Relaxed crystal structures

Ba2Ga3Al (Cm), relaxed in r2SCAN:
{"group": "Cm", "cell": {"a": 11.26, "b": 4.905, "c": 7.737, "beta": 133.02}, "sites": [["Ba", "2a", 0, 0, 0], ["Ba", "2a", 0.4977, 0, 0.3744], ["Ga", "2a", 0.1707, 0, 0.7666], ["Ga", "2a", 0.6697, 0, 0.9515], ["Ga", "2a", 0.8258, 0, 0.4247], ["Al", "2a", 0.3278, 0, 0.6088]]}

Ba2Tl3Ga (P3m1), relaxed in r2SCAN:
{"group": "P3m1", "cell": {"a": 5.184, "c": 8.465}, "sites": [["Ba", "1a", 0, 0, 0.26], ["Ba", "1a", 0, 0, 0.7497], ["Ga", "1b", "1/3", "2/3", 0.4506], ["Tl", "1b", "1/3", "2/3", 0.0546], ["Tl", "1c", "2/3", "1/3", 0.5359], ["Tl", "1c", "2/3", "1/3", 0.9587]]}

Ba2Tl3Ga (Cm), relaxed in r2SCAN:
{"group": "Cm", "cell": {"a": 12.04, "b": 5.273, "c": 8.641, "beta": 135.2}, "sites": [["Ba", "2a", 0, 0, 0], ["Ba", "2a", 0.4972, 0, 0.4074], ["Tl", "2a", 0.1967, 0, 0.7987], ["Tl", "2a", 0.6726, 0, 0.9649], ["Tl", "2a", 0.818, 0, 0.4447], ["Ga", "2a", 0.3183, 0, 0.6079]]}

BaTlGa (P63mc), relaxed in r2SCAN:
{"group": "P6_3mc", "cell": {"a": 5.05, "c": 8.439}, "sites": [["Ba", "2a", 0, 0, 0], ["Tl", "2b", "1/3", "2/3", 0.218], ["Ga", "2b", "1/3", "2/3", 0.8014]]}

Ba5Ga (P-62m), relaxed in r2SCAN:
{"group": "P-62m", "cell": {"a": 7.886, "c": 5.555}, "sites": [["Ga", "1a", 0, 0, 0], ["Ba", "2c", "1/3", "2/3", 0], ["Ba", "3g", 0.2638, 0, 0.5]]}

Ba5Ga (P4/mmm), relaxed in r2SCAN:
{"group": "P4/mmm", "cell": {"a": 4.243, "c": 18.363}, "sites": [["Ga", "1a", 0, 0, 0], ["Ba", "2h", 0.5, 0.5, 0.1014], ["Ba", "2g", 0, 0, 0.3059], ["Ba", "1d", 0.5, 0.5, 0.5]]}

Ba5Ga (P4/mmm), relaxed in LDA:
{"group": "P4/mmm", "cell": {"a": 4.064, "c": 16.328}, "sites": [["Ga", "1a", 0, 0, 0], ["Ba", "2h", 0.5, 0.5, 0.1092], ["Ba", "2g", 0, 0, 0.3114], ["Ba", "1d", 0.5, 0.5, 0.5]]}

Ba2Tl3Al (P3m1), relaxed in r2SCAN:
{"group": "P3m1", "cell": {"a": 5.192, "c": 8.498}, "sites": [["Ba", "1a", 0, 0, 0.255], ["Ba", "1a", 0, 0, 0.7513], ["Al", "1b", "1/3", "2/3", 0.457], ["Tl", "1b", "1/3", "2/3", 0.0582], ["Tl", "1c", "2/3", "1/3", 0.5369], ["Tl", "1c", "2/3", "1/3", 0.9585]]}

Ba2In3Ga (Cm), relaxed in r2SCAN:
{"group": "Cm", "cell": {"a": 11.934, "b": 5.187, "c": 8.422, "beta": 134.49}, "sites": [["Ba", "2a", 0, 0, 0], ["Ba", "2a", 0.4984, 0, 0.3986], ["In", "2a", 0.1871, 0, 0.7873], ["In", "2a", 0.6748, 0, 0.9633], ["In", "2a", 0.8205, 0, 0.4371], ["Ga", "2a", 0.3249, 0, 0.6133]]}

Ba4HgGa (P4/mmm), relaxed in r2SCAN:
{"group": "P4/mmm", "cell": {"a": 4.18, "c": 15.439}, "sites": [["Ga", "1a", 0, 0, 0], ["Ba", "2h", 0.5, 0.5, 0.1211], ["Ba", "2g", 0, 0, 0.3731], ["Hg", "1d", 0.5, 0.5, 0.5]]}

Ba4TlGa (P4/mmm), relaxed in r2SCAN:
{"group": "P4/mmm", "cell": {"a": 4.248, "c": 15.324}, "sites": [["Ga", "1a", 0, 0, 0], ["Ba", "2h", 0.5, 0.5, 0.1195], ["Ba", "2g", 0, 0, 0.3702], ["Tl", "1d", 0.5, 0.5, 0.5]]}

Ba4CdGa (P4/mmm), relaxed in r2SCAN:
{"group": "P4/mmm", "cell": {"a": 4.207, "c": 15.472}, "sites": [["Ga", "1a", 0, 0, 0], ["Ba", "2h", 0.5, 0.5, 0.1203], ["Ba", "2g", 0, 0, 0.3694], ["Cd", "1d", 0.5, 0.5, 0.5]]}

Ba2Tl3Ga (P2/m), relaxed in r2SCAN:
{"group": "P2/m", "cell": {"a": 8.473, "b": 5.276, "c": 8.682, "beta": 90.65}, "sites": [["Ba", "2m", 0.2456, 0, 0.544], ["Ba", "2n", 0.7559, 0.5, 0.0459], ["Ga", "2m", 0.0577, 0, 0.1466], ["Tl", "2m", 0.4175, 0, 0.1591], ["Tl", "2n", 0.4439, 0.5, 0.3354], ["Tl", "2n", 0.0691, 0.5, 0.327]]}

Ba2Tl3Ga (P21/m), relaxed in r2SCAN:
{"group": "P2_1/m", "cell": {"a": 8.481, "b": 5.266, "c": 8.653, "beta": 90.73}, "sites": [["Ba", "2e", 0.0002, 0.75, 0.2911], ["Ba", "2e", 0.5025, 0.75, 0.2005], ["Ga", "2e", 0.8178, 0.75, 0.9135], ["Tl", "2e", 0.1733, 0.75, 0.9223], ["Tl", "2e", 0.3185, 0.75, 0.5887], ["Tl", "2e", 0.6959, 0.75, 0.6015]]}
